Relaxed surfaces of K13S40Sc24 (P3m1)

Miller indices refer to the conventional cell with roughly a = 7.5 Å, c = 35.4 Å. A slab's termination, or an adsorbate's site, needn't be the most stable one. Unless it was free, the lattice is the bulk crystal's, which may come from another functional.

A (01-13) slab (26 K, 80 S and 48 Sc atoms), relaxed in r2SCAN+rVV10 with the first 68 atoms held:
154
Lattice="7.51 0 0 -3.755 40.4332 0 0 0 26.4088" pbc="T T F"
S 1.873 7.215 11.127
S 5.637 7.215 11.127
Sc 0 9.096 11.331
Sc 3.755 9.091 11.334
S 1.877 15.751 11.378
S 5.633 15.751 11.378
K 0 13.292 11.494
K 3.755 13.293 11.494
S 1.878 10.827 11.614
S 5.632 10.827 11.614
Sc 0 17.519 11.641
Sc 3.755 17.519 11.641
S -1.877 24.219 11.662
S 1.877 24.219 11.662
K 0 21.753 11.783
K 3.755 21.753 11.783
S 1.878 19.287 11.905
S 5.632 19.287 11.905
Sc 0 25.986 11.926
Sc 3.755 25.986 11.926
S -1.875 32.676 11.951
S 1.875 32.676 11.951
K 0 30.211 12.074
K 3.755 30.213 12.072
S -1.878 27.755 12.189
S 1.878 27.755 12.189
Sc 0 34.41 12.233
Sc 3.755 34.409 12.236
S -1.887 36.282 12.435
S 1.887 36.282 12.435
Sc 0 38.18 12.634
Sc 3.755 38.268 12.571
S -1.86 39.863 12.932
S 1.86 39.863 12.932
S 0 5.204 13.481
S 3.755 5.202 13.476
Sc 1.891 6.826 13.81
Sc 5.619 6.826 13.81
S 0 8.789 13.976
S 3.755 8.788 13.982
Sc 1.877 10.665 14.179
Sc 5.633 10.665 14.179
S 0 17.32 14.226
S 3.755 17.32 14.226
K 1.877 14.862 14.342
K 5.633 14.862 14.342
S 0 12.397 14.464
S 3.755 12.397 14.463
Sc 1.878 19.089 14.489
Sc 5.632 19.089 14.489
S 0 25.788 14.511
S 3.755 25.788 14.511
K -1.877 23.322 14.632
K 1.877 23.322 14.632
S 0 20.856 14.753
S 3.755 20.856 14.753
Sc -1.878 27.555 14.775
Sc 1.878 27.555 14.775
S 3.755 34.248 14.804
S 0 34.251 14.798
K -1.877 31.782 14.921
K 1.877 31.782 14.921
S 0 29.324 15.038
S 3.755 29.325 15.037
Sc -1.879 35.981 15.084
Sc 1.879 35.981 15.084
S 0 37.859 15.298
S 3.755 37.869 15.28
S 0 2.505 7.306
S 3.755 2.334 7.591
Sc 1.872 3.718 8.144
Sc 5.638 3.718 8.144
S 0 5.805 8.318
S 3.755 5.788 8.272
K 1.878 11.717 8.343
K 5.632 11.717 8.343
S 0 14.207 8.427
S 3.755 14.207 8.427
K 1.878 20.107 8.617
K 5.632 20.107 8.617
Sc 1.879 7.541 8.7
Sc 5.631 7.541 8.7
S 3.755 9.25 8.684
S 0 9.251 8.683
S 0 22.652 8.723
S 3.755 22.652 8.723
Sc 1.877 15.827 8.922
Sc 5.633 15.827 8.922
K -1.877 28.58 8.926
K 1.877 28.58 8.926
S 0 17.628 8.997
S 3.755 17.628 8.997
S 0 31.196 9.005
S 3.755 31.192 9.01
Sc -1.878 24.277 9.206
Sc 1.878 24.277 9.206
S 0 26.089 9.276
S 3.755 26.089 9.276
Sc -1.879 32.785 9.508
Sc 1.879 32.785 9.508
S 0 34.708 9.533
S 3.755 34.7 9.523
Sc -1.887 36.575 9.994
Sc 1.887 36.575 9.994
S 0 38.213 10.039
S 3.755 38.22 10.016
K 3.755 0.984 10.565
S 1.875 3.627 10.643
S 5.635 3.627 10.643
Sc 0 5.227 10.983
Sc 3.755 5.241 10.984
Sc -1.864 39.858 15.424
Sc 1.864 39.858 15.424
S 3.755 1.036 15.713
S 0 1.013 15.759
S 1.867 6.852 16.399
S 5.643 6.852 16.399
Sc 0 8.525 16.414
Sc 3.755 8.502 16.423
K 0 4.164 16.68
S 1.88 10.369 16.888
S 5.63 10.369 16.888
Sc 0 12.287 16.907
Sc 3.755 12.288 16.906
S 1.878 18.985 17.14
S 5.632 18.985 17.14
Sc 0 20.798 17.209
Sc 3.755 20.798 17.209
S 1.877 13.879 17.408
S 5.633 13.879 17.408
S -1.878 27.449 17.419
S 1.878 27.449 17.419
K 0 16.493 17.487
K 3.755 16.493 17.487
Sc 0 29.25 17.493
Sc 3.755 29.25 17.493
S -1.877 22.423 17.693
S 1.877 22.423 17.693
S -1.882 35.84 17.738
S 1.882 35.84 17.738
Sc 0 37.544 17.717
Sc 3.755 37.55 17.711
K 0 24.968 17.796
K 3.755 24.968 17.796
S -1.877 30.872 17.987
S 1.877 30.872 17.987
K 0 33.367 18.067
K 3.755 33.364 18.066
S -1.87 39.305 18.121
S 1.87 39.305 18.121
Sc 0 0.878 18.248
Sc 3.755 1.016 18.183
S 1.839 2.303 18.849
S 5.671 2.303 18.849

A (0001) slab (26 K, 80 S and 48 Sc atoms), relaxed in r2SCAN+rVV10 with the first 120 atoms held:
154
Lattice="7.51 0 0 0 13.0077 0 0 0 50.9739" pbc="T T F"
S 1.882 1.087 13.032
S 5.628 1.087 13.032
S 0 4.336 13.036
S 3.755 4.331 13.032
S 1.873 7.591 13.032
S 5.637 7.591 13.032
S 0 10.834 13.032
S 3.755 10.84 13.036
Sc 0 0 14.575
Sc 3.755 0 14.581
Sc 1.877 3.252 14.581
Sc 5.633 3.252 14.581
Sc 0 6.503 14.581
Sc 3.755 6.504 14.575
Sc 1.878 9.756 14.581
Sc 5.632 9.756 14.581
S 0 2.167 15.961
S 3.755 2.168 15.961
S 1.878 5.42 15.961
S 5.632 5.42 15.961
S 0 8.672 15.961
S 3.755 8.671 15.961
S 1.877 11.924 15.961
S 5.633 11.924 15.961
K 1.877 1.084 18.179
K 5.633 1.084 18.179
K 0 4.336 18.178
K 3.755 4.336 18.179
K 1.878 7.588 18.179
K 5.632 7.588 18.179
K 0 10.84 18.179
K 3.755 10.84 18.178
S 0 0 20.387
S 3.755 0 20.387
S 1.877 3.252 20.387
S 5.633 3.252 20.387
S 0 6.504 20.387
S 3.755 6.504 20.387
S 1.878 9.756 20.387
S 5.632 9.756 20.387
Sc 0 2.168 21.81
Sc 3.755 2.168 21.81
Sc 1.877 5.42 21.81
Sc 5.633 5.42 21.81
Sc 0 8.672 21.81
Sc 3.755 8.672 21.81
Sc 1.878 11.924 21.81
Sc 5.632 11.924 21.81
S 1.878 1.084 23.23
S 5.632 1.084 23.23
S 0 4.336 23.23
S 3.755 4.336 23.23
S 1.877 7.588 23.23
S 5.633 7.588 23.23
S 0 10.84 23.23
S 3.755 10.84 23.23
K 0 0 25.448
K 3.755 0 25.449
K 1.878 3.252 25.449
K 5.632 3.252 25.449
K 0 6.504 25.449
K 3.755 6.504 25.448
K 1.877 9.756 25.449
K 5.633 9.756 25.449
S 0 2.168 27.667
S 3.755 2.168 27.667
S 1.878 5.42 27.667
S 5.632 5.42 27.667
S 0 8.672 27.667
S 3.755 8.672 27.667
S 1.877 11.924 27.667
S 5.633 11.924 27.667
Sc 1.877 1.084 29.087
Sc 5.633 1.084 29.087
Sc 0 4.336 29.087
Sc 3.755 4.336 29.087
Sc 1.878 7.588 29.087
Sc 5.632 7.588 29.087
Sc 0 10.84 29.087
Sc 3.755 10.84 29.087
S 0 0 30.51
S 3.755 0 30.51
S 1.877 3.252 30.51
S 5.633 3.252 30.51
S 0 6.504 30.51
S 3.755 6.504 30.51
S 1.878 9.756 30.51
S 5.632 9.756 30.51
K 0 2.168 32.719
K 3.755 2.168 32.717
K 1.877 5.42 32.719
K 5.633 5.42 32.719
K 0 8.672 32.717
K 3.755 8.672 32.719
K 1.878 11.924 32.719
K 5.632 11.924 32.719
S 1.88 1.086 34.935
S 5.63 1.086 34.935
S 0 4.336 34.94
S 3.755 4.332 34.935
S 1.875 7.59 34.935
S 5.635 7.59 34.935
S 0 10.836 34.935
S 3.755 10.84 34.94
Sc 0 0 36.316
Sc 3.755 0.002 36.318
Sc 1.879 3.251 36.318
Sc 5.631 3.251 36.318
Sc 0 6.506 36.318
Sc 3.755 6.504 36.316
Sc 1.876 9.755 36.318
Sc 5.634 9.755 36.318
S 0 2.157 37.86
S 3.755 2.168 37.876
S 1.887 5.425 37.86
S 5.623 5.425 37.86
S 0 8.672 37.876
S 3.755 8.661 37.86
S 1.868 11.929 37.86
S 5.642 11.929 37.86
K 3.755 10.823 7.967
S 1.879 3.25 10.131
S 5.631 3.25 10.131
S 0 6.514 10.129
S 3.755 6.522 10.133
S 1.881 9.759 10.134
S 5.629 9.759 10.134
S 0 12.99 10.135
S 3.755 12.994 10.135
Sc 1.877 5.423 11.35
Sc 5.633 5.423 11.35
Sc 0 2.161 11.352
Sc 3.755 2.178 11.366
Sc 0 8.657 11.401
Sc 3.755 8.654 11.431
Sc 1.86 11.926 11.43
Sc 5.65 11.926 11.43
Sc 0 4.339 39.373
Sc 1.874 1.08 39.527
Sc 5.636 1.08 39.527
Sc 3.755 4.357 39.498
Sc 1.888 7.585 39.525
Sc 5.622 7.585 39.525
Sc 3.755 10.839 39.539
Sc 0 10.838 39.553
S 0 0.009 40.775
S 3.755 0.005 40.761
S 1.858 3.272 40.757
S 5.652 3.272 40.757
S 0 6.473 40.76
S 3.755 6.495 40.785
S 1.88 9.748 40.764
S 5.63 9.748 40.764
K 0 4.316 42.999

A (01-12) slab (26 K, 80 S and 48 Sc atoms), relaxed in r2SCAN+rVV10 with the first 54 atoms held:
154
Lattice="7.51 0 0 0 37.7272 0 0 0 27.7693" pbc="T T F"
Sc 0 31.271 11.701
Sc 3.755 31.273 11.699
S 0 17.493 12.143
S 3.755 17.493 12.143
Sc 0 4.876 12.158
Sc 3.755 4.896 12.167
S 1.868 33.093 12.182
S 5.642 33.093 12.182
K 1.878 19.949 12.396
K 5.632 19.949 12.396
S 1.873 6.798 12.604
S 5.637 6.798 12.604
S 0 22.405 12.649
S 3.755 22.406 12.648
Sc 0 35.035 12.615
Sc 3.755 34.938 12.664
Sc 0 8.627 13.09
Sc 3.755 8.622 13.092
Sc 1.877 24.113 13.176
Sc 5.633 24.113 13.176
S 1.895 36.557 13.213
S 5.615 36.557 13.213
S 1.878 10.296 13.632
S 5.632 10.296 13.632
S 0 25.822 13.703
S 3.755 25.821 13.703
K 0 12.751 13.885
K 3.755 12.751 13.884
K 1.878 28.269 13.959
K 5.632 28.269 13.959
S 1.877 15.198 14.141
S 5.633 15.198 14.141
S 0 30.724 14.216
S 3.755 30.728 14.211
S 0 4.455 14.627
S 3.755 4.454 14.623
Sc 0 16.907 14.668
Sc 3.755 16.907 14.668
Sc 1.876 32.395 14.754
Sc 5.634 32.395 14.754
Sc 1.891 6.009 15.198
Sc 5.619 6.009 15.198
S 1.878 18.614 15.196
S 5.632 18.614 15.196
S 0 34.231 15.233
S 3.755 34.219 15.249
K 0 21.07 15.448
K 3.755 21.071 15.448
S 0 7.924 15.658
S 3.755 7.922 15.664
S 1.877 23.527 15.701
S 5.633 23.527 15.701
Sc 1.888 36.163 15.685
Sc 5.622 36.163 15.685
K 3.755 10.829 7.214
K 1.878 26.309 7.625
K 5.632 26.309 7.625
S 1.887 13.08 7.902
S 5.623 13.08 7.902
S 0 28.61 8.014
S 3.755 28.615 8.01
S 0 2.72 8.089
S 3.755 2.478 8.38
Sc 0 14.51 8.701
Sc 3.755 14.535 8.714
Sc 1.876 30.133 8.832
Sc 5.634 30.133 8.832
S 1.871 16.319 9.05
S 5.639 16.319 9.05
K 0 18.764 9.044
Sc 1.874 3.768 9.134
Sc 5.636 3.768 9.134
K 3.755 18.758 9.051
S 0 31.973 9.083
S 3.755 31.979 9.093
S 3.755 5.799 9.54
S 1.878 21.281 9.457
S 5.632 21.281 9.457
S 0 5.808 9.594
Sc 1.869 33.743 9.813
Sc 5.641 33.743 9.813
S 0 35.377 10.089
S 3.755 35.369 10.111
Sc 0 22.787 10.219
Sc 3.755 22.787 10.219
Sc 1.872 7.456 10.252
Sc 5.638 7.456 10.252
S 3.755 9.166 10.391
S 1.877 24.609 10.366
S 5.633 24.609 10.366
S 0 9.135 10.486
K 1.844 11.577 10.653
K 5.666 11.577 10.653
K 0 27.083 10.873
K 3.755 27.082 10.872
K 3.755 0.73 11.142
S 0 14.054 11.144
S 3.755 14.048 11.151
S 1.879 29.554 11.207
S 5.631 29.554 11.207
S 1.877 3.335 11.591
S 5.633 3.335 11.591
Sc 1.879 15.804 11.59
Sc 5.631 15.804 11.59
Sc 1.881 9.714 16.11
Sc 5.629 9.714 16.11
S 0 37.686 16.241
S 3.755 37.716 16.191
Sc 0 25.217 16.34
Sc 3.755 25.216 16.34
S 0 11.43 16.639
S 3.755 11.424 16.648
S 1.878 26.961 16.739
S 5.632 26.961 16.739
K 1.919 13.949 17.148
K 5.591 13.949 17.148
S 3.755 16.426 17.271
S 1.873 31.91 17.327
S 5.637 31.91 17.327
S 0 16.384 17.378
K 0 29.42 17.533
K 3.755 29.422 17.539
K 0 2.928 17.584
Sc 1.885 18.192 17.619
Sc 5.625 18.192 17.619
Sc 0 33.572 17.604
Sc 3.755 33.565 17.61
S 1.867 5.598 17.747
S 5.643 5.598 17.747
Sc 0 7.241 18.016
Sc 3.755 7.219 18.017
S 1.886 35.249 18.262
S 5.624 35.249 18.262
S 0 19.687 18.364
S 3.755 19.691 18.372
Sc 3.755 37.363 18.637
S 1.884 8.981 18.73
S 5.626 8.981 18.73
Sc 0 37.211 18.692
S 0 24.571 18.763
S 3.755 24.57 18.762
K 1.876 22.177 18.877
K 5.634 22.177 18.877
Sc 0 10.866 19.036
Sc 3.755 10.897 19.058
Sc 1.877 26.411 19.226
Sc 5.633 26.411 19.226
S 1.839 0.821 19.464
S 5.671 0.821 19.464
S 1.864 12.283 19.858
S 5.646 12.283 19.858
S 0 27.737 20.053
S 3.755 27.736 20.055
K 0 14.597 20.541

A (01-13) slab (26 K, 80 S and 48 Sc atoms), relaxed in r2SCAN+rVV10 with the first 69 atoms held:
154
Lattice="7.51 0 0 -3.755 40.4332 0 0 0 26.9203" pbc="T T F"
Sc -1.891 37.844 11.479
Sc 1.891 37.844 11.479
S 0 39.806 11.644
S 3.755 39.806 11.651
Sc 1.878 1.25 11.848
Sc 5.632 1.25 11.848
S 0 7.904 11.895
S 3.755 7.904 11.894
K 1.878 5.447 12.011
K 5.632 5.447 12.011
S 0 2.981 12.132
S 3.755 2.981 12.133
Sc 1.877 9.673 12.157
Sc 5.633 9.673 12.157
S 0 16.373 12.179
S 3.755 16.373 12.179
K 1.878 13.907 12.3
K 5.632 13.907 12.3
S 0 11.44 12.421
S 3.755 11.44 12.421
Sc 1.877 18.14 12.443
Sc 5.633 18.14 12.443
S 0 24.832 12.473
S 3.755 24.835 12.467
K -1.878 22.367 12.59
K 1.878 22.367 12.59
S 0 19.909 12.706
S 3.755 19.909 12.706
Sc -1.876 26.565 12.752
Sc 1.876 26.565 12.752
S 0 28.453 12.949
S 3.755 28.444 12.966
Sc -1.888 30.431 13.104
Sc 1.888 30.431 13.104
S 3.755 32.048 13.444
S 0 32.031 13.476
S -1.873 37.788 13.991
S 1.873 37.788 13.991
K 0 35.203 14.181
Sc 0 39.424 14.347
Sc 3.755 39.403 14.342
S 1.873 0.938 14.492
S 5.637 0.938 14.492
Sc 0 2.819 14.697
Sc 3.755 2.814 14.699
S 1.877 9.473 14.743
S 5.633 9.473 14.743
K 0 7.015 14.86
K 3.755 7.016 14.859
S 1.878 4.55 14.98
S 5.632 4.55 14.98
Sc 0 11.242 15.006
Sc 3.755 11.242 15.006
S 1.877 17.942 15.027
S 5.633 17.942 15.027
K 0 15.476 15.149
K 3.755 15.476 15.148
S 1.878 13.01 15.27
S 5.632 13.01 15.27
Sc 0 19.709 15.291
Sc 3.755 19.709 15.292
S -1.875 26.399 15.316
S 1.875 26.399 15.316
K 0 23.934 15.439
K 3.755 23.936 15.438
S -1.878 21.478 15.554
S 1.878 21.478 15.554
Sc 0 28.133 15.598
Sc 3.755 28.132 15.601
S 3.755 29.106 7.712
S -1.903 34.959 7.959
S 1.903 34.959 7.959
K 3.755 32.238 8.349
Sc 0 36.223 8.695
Sc 3.755 36.305 8.698
S -1.872 38.357 8.804
S 1.872 38.357 8.804
K 0 3.867 8.856
K 3.755 3.866 8.858
S 1.878 6.359 8.945
S 5.632 6.359 8.945
K 0 12.263 9.128
K 3.755 12.263 9.128
S 1.877 1.39 9.195
S 5.633 1.39 9.195
S 1.878 14.806 9.241
S 5.632 14.806 9.241
Sc 0 40.116 9.213
Sc 3.755 40.115 9.217
Sc 0 7.98 9.439
Sc 3.755 7.98 9.438
K 0 20.733 9.422
K 3.755 20.732 9.422
S 1.877 9.781 9.514
S 5.633 9.781 9.514
S -1.884 23.345 9.539
S 1.884 23.345 9.539
Sc 0 16.432 9.722
Sc 3.755 16.432 9.722
S 1.877 18.244 9.795
S 5.633 18.244 9.795
Sc 3.755 28.82 9.928
Sc 0 24.932 10.016
Sc 3.755 24.952 10.003
S -1.838 26.828 10.126
S 1.838 26.828 10.126
Sc 0 28.831 10.458
S -1.835 30.429 10.596
S 1.835 30.429 10.596
S 0 36.224 11.175
S 3.755 36.226 11.175
S -1.893 29.986 15.706
S 1.893 29.986 15.706
Sc 3.755 31.925 15.949
Sc 0 31.825 15.952
S -1.85 33.575 16.299
S 1.85 33.575 16.299
Sc 1.876 0.646 16.935
Sc 5.634 0.646 16.935
S 0 39.448 16.908
S 3.755 39.446 16.91
S 0 2.525 17.404
S 3.755 2.525 17.405
Sc 1.878 4.442 17.422
Sc 5.632 4.442 17.422
S 0 11.137 17.657
S 3.755 11.137 17.657
Sc 1.878 12.949 17.726
Sc 5.633 12.949 17.726
S 0 6.032 17.926
S 3.755 6.033 17.925
S 0 19.594 17.934
S 3.755 19.594 17.935
K 1.877 8.648 18
K 5.633 8.648 18
Sc -1.878 21.394 18.01
Sc 1.878 21.394 18.01
S 0 14.573 18.212
S 3.755 14.573 18.212
S 0 27.936 18.197
S 3.755 27.935 18.236
Sc -1.914 29.655 18.172
Sc 1.914 29.655 18.172
K 1.877 17.116 18.31
K 5.633 17.116 18.31
S 0 23.01 18.51
S 3.755 23.013 18.507
K -1.872 25.499 18.594
K 1.872 25.499 18.594
S 0 31.281 18.592
S 3.755 31.538 18.716
Sc -1.654 33.131 18.66
Sc 1.654 33.131 18.66
S 0 34.505 19.724

A (01-12) slab (26 K, 80 S and 48 Sc atoms), relaxed in r2SCAN+rVV10 with the first 77 atoms held:
154
Lattice="7.51 0 0 0 37.7272 0 0 0 30.1809" pbc="T T F"
S 0 17.493 12.144
S 3.755 17.493 12.144
Sc 0 4.876 12.159
Sc 3.755 4.896 12.168
S 1.868 33.093 12.182
S 5.642 33.093 12.182
K 1.878 19.949 12.396
K 5.632 19.949 12.396
S 1.873 6.798 12.605
S 5.637 6.798 12.605
S 0 22.405 12.649
S 3.755 22.406 12.649
Sc 0 35.035 12.616
Sc 3.755 34.938 12.665
Sc 0 8.627 13.091
Sc 3.755 8.622 13.093
Sc 1.877 24.113 13.177
Sc 5.633 24.113 13.177
S 1.895 36.557 13.214
S 5.615 36.557 13.214
S 1.878 10.296 13.632
S 5.632 10.296 13.632
S 0 25.822 13.704
S 3.755 25.821 13.704
K 0 12.751 13.886
K 3.755 12.751 13.885
K 1.878 28.269 13.96
K 5.632 28.269 13.96
S 1.877 15.198 14.141
S 5.633 15.198 14.141
S 0 30.724 14.216
S 3.755 30.728 14.211
S 0 4.455 14.628
S 3.755 4.454 14.624
Sc 0 16.907 14.669
Sc 3.755 16.907 14.669
Sc 1.876 32.395 14.755
Sc 5.634 32.395 14.755
Sc 1.891 6.009 15.199
Sc 5.619 6.009 15.199
S 1.878 18.614 15.196
S 5.632 18.614 15.196
S 0 34.231 15.234
S 3.755 34.219 15.25
K 0 21.07 15.449
K 3.755 21.071 15.449
S 0 7.924 15.659
S 3.755 7.922 15.665
S 1.877 23.527 15.702
S 5.633 23.527 15.702
Sc 1.888 36.163 15.686
Sc 5.622 36.163 15.686
Sc 1.877 9.748 16.143
Sc 5.633 9.748 16.143
Sc 0 25.234 16.229
Sc 3.755 25.234 16.229
S 0 37.689 16.296
S 3.755 37.71 16.266
S 0 11.417 16.686
S 3.755 11.417 16.685
S 1.878 26.942 16.756
S 5.632 26.942 16.756
K 1.877 13.873 16.938
K 5.633 13.873 16.938
K 0 29.388 17.013
K 3.755 29.39 17.012
S 0 16.32 17.194
S 3.755 16.32 17.194
S 1.875 31.843 17.264
S 5.635 31.843 17.264
K 0 2.99 17.471
S 1.873 5.574 17.674
S 5.637 5.574 17.674
Sc 1.878 18.029 17.721
Sc 5.632 18.029 17.721
Sc 0 33.515 17.805
Sc 3.755 33.514 17.807
K 0 10.66 7.535
K 3.755 10.66 7.533
S 1.878 12.961 7.949
S 5.632 12.961 7.949
S 0 2.666 8.125
S 3.755 2.333 8.563
Sc 0 14.507 8.753
Sc 3.755 14.507 8.753
S 1.878 16.258 9.019
S 5.632 16.258 9.019
K 0 18.8 9.039
K 3.755 18.799 9.039
Sc 1.881 3.717 9.171
Sc 5.629 3.717 9.171
S 3.755 5.756 9.514
S 1.878 21.294 9.502
S 5.633 21.294 9.502
S 0 5.78 9.588
Sc 1.878 7.428 10.245
Sc 5.632 7.428 10.245
Sc 0 22.833 10.231
Sc 3.755 22.833 10.231
S 0 9.167 10.374
S 3.755 9.165 10.369
S 1.877 24.612 10.566
S 5.633 24.612 10.566
K 0 27.135 10.612
K 3.755 27.134 10.612
K 1.878 11.576 10.822
K 5.632 11.576 10.822
S 1.878 29.717 11.073
S 5.632 29.717 11.073
S 0 14.042 11.158
S 3.755 14.042 11.158
S 1.859 3.327 11.625
S 5.651 3.327 11.625
Sc 1.877 15.817 11.638
Sc 5.633 15.817 11.638
K 3.755 0.963 11.666
Sc 0 31.211 11.821
Sc 3.755 31.21 11.817
Sc 0 7.221 18.008
Sc 3.755 7.199 18.015
S 1.883 35.366 18.212
S 5.627 35.366 18.212
S 0 19.591 18.398
S 3.755 19.591 18.398
S 1.88 8.933 18.713
S 5.63 8.933 18.713
Sc 3.755 37.333 18.732
S 0 24.701 18.815
S 3.755 24.701 18.816
Sc 0 37.232 18.771
K 1.877 22.132 18.856
K 5.633 22.132 18.856
Sc 0 10.928 19.135
Sc 3.755 10.928 19.134
Sc 1.878 26.473 19.171
Sc 5.632 26.473 19.171
S 1.855 1.098 19.308
S 5.655 1.098 19.308
S 1.877 12.267 19.823
S 5.633 12.267 19.823
S 0 28.006 19.901
S 3.755 28.007 19.899
K 1.877 30.459 20.379
K 5.633 30.459 20.379
S 0 32.976 20.362
S 3.755 32.973 20.377
Sc 1.882 34.679 20.589
Sc 5.628 34.679 20.589
S 3.755 36.331 21.238
S 0 36.309 21.284
Sc 1.874 0.658 21.787
Sc 5.636 0.658 21.787
S 0 1.749 22.756
S 3.755 1.717 22.779

A (11-20) slab (39 K, 120 S and 72 Sc atoms), relaxed in r2SCAN+rVV10 with the first 77 atoms held:
231
Lattice="13.0077 0 0 0 35.4139 0 0 0 24.9655" pbc="T T F"
S 9.758 2.356 11.549
Sc 5.428 3.618 11.54
S 1.087 5.253 11.548
S 1.086 27.155 11.55
S 5.425 30.08 11.544
Sc 7.581 31.754 11.542
S 9.766 32.976 11.535
S 3.254 2.356 11.557
Sc 11.931 3.618 11.566
S 7.591 5.253 11.558
Sc 3.252 6.802 11.553
Sc 9.756 6.802 11.553
S 5.42 8.181 11.552
S 11.924 8.181 11.554
K 1.084 10.399 11.553
K 7.588 10.399 11.553
S 3.252 12.608 11.553
S 9.756 12.608 11.553
Sc 5.42 14.03 11.553
Sc 11.924 14.03 11.553
S 1.084 15.451 11.553
S 7.588 15.451 11.553
K 3.252 17.669 11.553
K 9.756 17.669 11.553
S 5.42 19.887 11.553
S 11.924 19.887 11.553
Sc 1.084 21.308 11.553
Sc 7.588 21.308 11.553
S 3.252 22.73 11.553
S 9.756 22.73 11.553
K 5.42 24.94 11.553
K 11.924 24.94 11.553
S 7.59 27.155 11.556
Sc 3.251 28.538 11.551
Sc 9.755 28.538 11.555
S 11.929 30.08 11.562
Sc 1.078 31.754 11.564
S 3.262 32.976 11.571
K 4.336 0.001 13.43
S 0 2.356 13.43
S 6.499 2.356 13.43
Sc 2.153 3.618 13.43
Sc 8.672 3.602 13.43
S 4.336 5.257 13.43
S 10.834 5.253 13.43
Sc 0 6.796 13.43
Sc 6.503 6.802 13.43
S 2.167 8.181 13.43
S 8.672 8.181 13.43
K 4.336 10.398 13.43
K 10.84 10.399 13.43
S 0 12.608 13.43
S 6.504 12.608 13.43
Sc 2.168 14.03 13.43
Sc 8.672 14.03 13.43
S 4.336 15.451 13.43
S 10.84 15.451 13.43
K 0 17.669 13.43
K 6.504 17.669 13.43
S 2.168 19.887 13.43
S 8.672 19.888 13.43
Sc 4.336 21.308 13.43
Sc 10.84 21.308 13.43
S 0 22.731 13.43
S 6.504 22.73 13.43
K 2.168 24.94 13.43
K 8.672 24.938 13.43
S 4.336 27.161 13.43
S 10.836 27.155 13.43
Sc 0 28.536 13.43
Sc 6.506 28.538 13.43
S 2.157 30.08 13.43
S 8.672 30.097 13.43
Sc 4.336 31.646 13.43
Sc 10.852 31.754 13.43
S 0 33.006 13.43
S 6.483 32.976 13.43
S 3.482 3.818 7.236
S 3.013 31.528 7.234
K 1.125 10.366 7.328
K 7.558 10.419 7.321
K 3.252 17.67 7.319
K 9.755 17.669 7.32
K 11.95 24.916 7.32
K 5.38 24.976 7.328
S 5.163 7.927 7.613
S 3.425 12.703 7.636
S 9.92 12.717 7.632
S 0.911 15.349 7.64
S 7.409 15.352 7.64
S 5.592 19.991 7.64
S 12.103 19.989 7.639
S 3.079 22.638 7.636
S 9.592 22.622 7.631
S 1.345 27.43 7.616
S 9.959 2.577 7.68
S 11.724 8.121 7.678
S 7.79 27.215 7.676
S 9.592 32.782 7.72
S 0.862 5.302 7.878
S 7.708 5.341 7.871
S 11.812 29.982 7.862
S 5.649 30.057 7.886
Sc 3.253 6.372 7.997
Sc 3.251 28.977 7.999
Sc 5.681 3.917 8.142
Sc 5.416 14.03 8.104
Sc 11.922 14.028 8.101
Sc 1.089 21.31 8.104
Sc 7.589 21.311 8.1
Sc 0.819 31.419 8.147
Sc 12.01 3.682 8.204
Sc 9.761 6.782 8.184
Sc 9.754 28.553 8.189
Sc 7.515 31.706 8.206
K 10.58 0.01 9.517
Sc 6.42 6.906 9.544
K 4.317 10.347 9.465
K 10.813 10.434 9.525
Sc 2.167 14.028 9.48
Sc 8.667 14.031 9.479
K 0.001 17.669 9.513
K 6.503 17.672 9.513
Sc 4.337 21.312 9.481
Sc 10.846 21.307 9.476
K 8.698 24.902 9.523
K 2.188 24.997 9.464
Sc 6.563 28.419 9.549
Sc 8.753 3.557 9.592
Sc 2.227 3.73 9.637
Sc 12.955 6.926 9.56
S 2.142 8.14 9.57
S 0.061 12.534 9.647
S 6.557 12.531 9.648
S 4.271 15.522 9.65
S 10.777 15.521 9.649
S 2.233 19.817 9.649
S 8.735 19.819 9.648
S 6.443 22.805 9.647
S 12.955 22.81 9.648
S 4.363 27.207 9.562
Sc 0.08 28.435 9.56
Sc 4.284 31.629 9.634
Sc 10.756 31.719 9.605
S 6.567 2.291 9.664
S 8.578 8.304 9.656
S 10.934 27.031 9.664
S 12.927 33.055 9.665
S 0.152 2.258 9.75
S 10.858 5.252 9.81
S 8.644 30.088 9.806
S 6.336 33.092 9.756
S 4.446 5.279 9.892
S 2.059 30.075 9.902
S 7.698 5.277 15.089
S 5.317 30.043 15.101
S 1.107 5.26 15.176
S 11.905 30.093 15.172
S 9.598 33.085 15.241
S 3.409 2.283 15.261
S 9.833 2.291 15.323
S 11.828 8.315 15.317
S 3.313 12.535 15.336
S 9.809 12.531 15.335
S 1.021 15.521 15.334
S 7.523 15.523 15.333
S 5.485 19.816 15.333
S 11.987 19.817 15.334
S 3.2 22.807 15.335
S 9.695 22.804 15.336
S 1.177 27.031 15.33
Sc 7.523 31.605 15.346
S 3.192 33.046 15.307
Sc 12.008 3.619 15.37
Sc 5.483 3.749 15.36
Sc 3.194 6.93 15.44
Sc 9.676 6.91 15.428
S 5.394 8.14 15.418
S 7.618 27.197 15.413
Sc 3.336 28.428 15.448
Sc 9.811 28.414 15.427
Sc 0.993 31.775 15.393
K 7.569 10.345 15.516
K 1.056 10.44 15.459
Sc 5.419 14.028 15.502
Sc 11.918 14.033 15.507
K 3.253 17.668 15.47
K 9.754 17.671 15.47
Sc 1.089 21.307 15.505
Sc 7.59 21.31 15.504
K 11.95 24.905 15.461
K 5.442 24.99 15.516
K 12.114 35.33 15.48
Sc 2.215 3.675 16.795
Sc 8.938 3.931 16.84
Sc 0.002 6.795 16.791
Sc 13.004 28.558 16.797
Sc 4.083 31.413 16.832
Sc 10.751 31.654 16.783
Sc 2.167 14.03 16.883
Sc 8.667 14.03 16.879
Sc 4.34 21.308 16.879
Sc 10.842 21.31 16.882
Sc 6.507 6.379 16.988
Sc 6.5 28.956 16.992
S 4.107 5.299 17.106
S 10.956 5.36 17.12
S 2.049 30.002 17.112
S 8.891 30.036 17.106
S 0.159 2.552 17.257
S 1.966 8.136 17.307
S 6.677 12.703 17.347
S 4.163 15.349 17.343
S 10.66 15.352 17.344
S 2.347 19.987 17.343
S 8.846 19.99 17.344
S 6.331 22.635 17.347
S 11.041 27.22 17.307
S 12.802 32.769 17.298
S 8.416 7.927 17.369
S 0.164 12.721 17.353
S 12.844 22.621 17.352
S 4.592 27.396 17.375
K 4.377 10.371 17.657
K 10.81 10.416 17.661
K 0 17.67 17.664
K 6.504 17.669 17.665
K 2.202 24.92 17.665
K 8.63 24.974 17.654
S 6.276 31.53 17.743
S 6.743 3.826 17.755
